Relaxed structures: P63/m Si3N4(10-10) on R-3m Ba3As2O8(01-12)

2 cells of Si3N4(10-10) on 1 of Ba3As2O8(01-12), with [0001] along [2-1-10]; the film is strained by +2.8% and −0.9% in the plane and −0.9% along its normal. The learned potential PET-MAD placed the film on the substrate, for up to three pairs of terminations. DFT then relaxed up to 6 Å on each side of the interface, with the rest of the substrate held and the rest of the film rigid, and the same atoms of each slab alone.

The interface (8 As, 12 Ba, 48 N, 32 O and 36 Si atoms), relaxed in r2SCAN+rVV10:
136
Lattice="5.7519 0 0 0 7.8091 0 0 0 50.4" pbc="T T F"
O 5.748 6.041 6.576
Ba 2.874 5.348 7.094
O 5.743 1.013 7.357
As 5.748 7.21 7.794
O 1.447 3.78 8.658
O 4.304 3.78 8.659
Ba 2.877 1.481 8.816
O 1.406 6.942 8.771
O 4.342 6.939 8.775
As 0 3.589 9.527
O 0.002 2.083 10.302
Ba 2.877 5.319 10.641
O 5.75 4.791 10.745
O 2.876 0.257 11.191
Ba 0.001 7.519 11.323
O 2.877 2.972 11.681
As 2.876 1.452 12.403
O 1.488 5.877 13.107
O 4.264 5.877 13.107
Ba 0 3.573 13.241
O 1.488 1.268 13.375
O 4.264 1.268 13.375
As 2.876 5.693 14.079
O 2.876 4.159 14.8
Ba 0 7.438 15.094
O 2.876 6.899 15.284
O 0 2.364 15.707
Ba 2.876 1.825 15.897
O 0 5.104 16.191
As 0 3.571 16.911
O 1.388 0.186 17.616
O 4.364 0.186 17.616
Ba 2.876 5.691 17.749
O 1.388 3.387 17.883
O 4.364 3.387 17.883
As 0 0.002 18.588
O 0 6.303 19.332
Ba 2.876 1.753 19.621
O 0 1.212 19.779
O 2.877 4.489 20.255
Ba 0 3.951 20.46
O 2.875 7.243 20.759
As 2.876 5.698 21.462
Ba 0.002 7.758 22.09
O 1.501 2.171 22.154
O 4.255 2.171 22.166
O 1.419 5.53 22.3
O 4.331 5.531 22.301
As 2.874 2.329 23.122
O 2.87 3.635 24.112
O 2.869 0.92 24.225
Ba 5.747 4.2 24.23
Si 2.874 1.162 25.89
N 1.461 2.076 26.344
N 4.287 2.078 26.349
N 1.385 4.958 26.382
N 4.353 4.962 26.379
N 2.869 7.413 26.611
N 5.748 7.475 26.72
Si 5.749 1.355 26.804
Si 1.449 6.469 27.048
Si 4.291 6.473 27.047
Si 1.477 3.608 27.319
Si 4.253 3.612 27.317
N 5.739 3.168 28.242
N 2.866 3.463 28.343
N 1.437 6.303 28.793
N 4.298 6.305 28.791
Si 2.868 6.25 29.735
Si 5.743 6.254 29.717
Si 5.742 3.19 30.034
Si 2.866 3.231 30.056
N 1.432 2.345 30.49
N 4.301 2.345 30.489
N 2.867 4.83 30.748
N 5.742 4.811 30.708
N 2.867 7.701 30.699
N 5.743 7.705 30.684
Si 1.429 0.732 31.158
Si 4.305 0.732 31.158
Si 2.868 5.031 32.461
Si 5.744 5.031 32.461
N 1.429 0.928 32.88
N 4.305 0.928 32.88
N 1.43 5.869 32.957
N 4.306 5.869 32.957
N 2.867 3.406 33.105
N 5.743 3.406 33.105
Si 1.429 2.536 33.545
Si 4.305 2.536 33.545
Si 1.428 7.335 33.913
Si 4.303 7.335 33.913
N 2.865 7.322 34.868
N 5.741 7.322 34.868
N 1.427 2.349 35.268
N 4.303 2.349 35.268
Si 2.866 2.333 36.223
Si 5.742 2.333 36.223
Si 2.864 7.132 36.59
Si 5.74 7.132 36.59
N 1.426 6.259 37.026
N 4.302 6.259 37.026
N 2.867 3.798 37.183
N 5.743 3.798 37.183
N 2.866 0.931 37.258
N 5.742 0.931 37.258
Si 1.429 4.636 37.676
Si 4.305 4.636 37.676
Si 2.868 1.127 38.98
Si 5.744 1.127 38.98
N 1.43 4.833 39.404
N 4.306 4.833 39.404
N 1.43 1.956 39.483
N 4.306 1.956 39.483
N 2.866 7.313 39.616
N 5.742 7.313 39.616
Si 1.429 6.449 40.052
Si 4.304 6.449 40.052
Si 1.428 3.424 40.429
Si 4.304 3.424 40.429
N 2.866 3.387 41.384
N 5.742 3.387 41.384
N 1.429 6.325 41.784
N 4.305 6.325 41.784
Si 2.867 6.11 42.745
Si 5.743 6.11 42.745
Si 2.866 3.392 43.142
Si 5.742 3.392 43.142
Si 1.429 0.781 43.603
Si 4.306 0.781 43.603
N 1.427 2.417 43.554
N 4.303 2.417 43.554
N 2.867 7.753 43.622
N 5.743 7.753 43.622
N 2.862 4.877 43.815
N 5.738 4.877 43.815

The strained slab of P63/m Si3N4(10-10) alone (48 N and 36 Si atoms), relaxed in r2SCAN+rVV10:
84
Lattice="5.7519 0 0 0 7.8091 0 0 0 30.72" pbc="T T F"
N 1.43 4.888 6.609
N 4.306 4.888 6.609
Si 2.868 1.178 6.833
Si 5.744 1.178 6.833
N 1.43 2.018 6.751
N 4.306 2.018 6.751
N 2.868 7.349 6.893
N 5.744 7.349 6.893
Si 1.43 6.358 7.284
Si 4.306 6.358 7.284
Si 1.43 3.652 7.656
Si 4.306 3.652 7.656
N 2.868 3.391 8.625
N 5.744 3.391 8.625
N 1.43 6.35 9.047
N 4.306 6.35 9.047
Si 2.868 6.305 9.998
Si 5.744 6.305 9.998
Si 2.868 3.276 10.358
Si 5.744 3.276 10.358
N 1.43 2.409 10.804
N 4.306 2.409 10.804
N 2.868 4.891 11.024
N 5.744 4.891 11.024
N 2.868 7.763 10.96
N 5.744 7.763 10.96
Si 1.43 0.79 11.45
Si 4.306 0.79 11.45
Si 2.868 5.09 12.753
Si 5.744 5.09 12.753
N 1.43 0.986 13.171
N 4.306 0.986 13.171
N 1.431 5.928 13.249
N 4.306 5.928 13.249
N 2.868 3.464 13.396
N 5.744 3.464 13.396
Si 1.43 2.595 13.837
Si 4.306 2.595 13.837
Si 1.428 7.393 14.205
Si 4.304 7.393 14.205
N 2.866 7.381 15.16
N 5.742 7.381 15.16
N 1.428 2.407 15.56
N 4.304 2.407 15.56
Si 2.866 2.391 16.515
Si 5.742 2.391 16.515
Si 2.865 7.19 16.882
Si 5.74 7.19 16.882
N 1.426 6.317 17.317
N 4.302 6.317 17.317
N 2.866 0.989 17.549
N 5.742 0.989 17.549
N 2.867 3.856 17.474
N 5.743 3.856 17.474
Si 1.43 4.695 17.968
Si 4.306 4.695 17.968
Si 2.868 1.185 19.271
Si 5.744 1.185 19.271
N 1.43 4.892 19.696
N 4.306 4.892 19.696
N 1.43 2.014 19.774
N 4.306 2.014 19.774
N 2.867 7.372 19.907
N 5.743 7.372 19.907
Si 1.429 6.508 20.344
Si 4.305 6.508 20.344
Si 1.429 3.482 20.72
Si 4.305 3.482 20.72
N 2.866 3.445 21.675
N 5.742 3.445 21.675
N 1.429 6.383 22.075
N 4.305 6.383 22.075
Si 2.867 6.169 23.037
Si 5.743 6.169 23.037
Si 2.866 3.451 23.433
Si 5.742 3.451 23.433
N 1.428 2.475 23.845
N 4.304 2.475 23.845
N 2.868 0.002 23.913
N 5.744 0.002 23.913
Si 1.43 0.839 23.894
Si 4.306 0.839 23.894
N 2.862 4.936 24.107
N 5.738 4.936 24.107
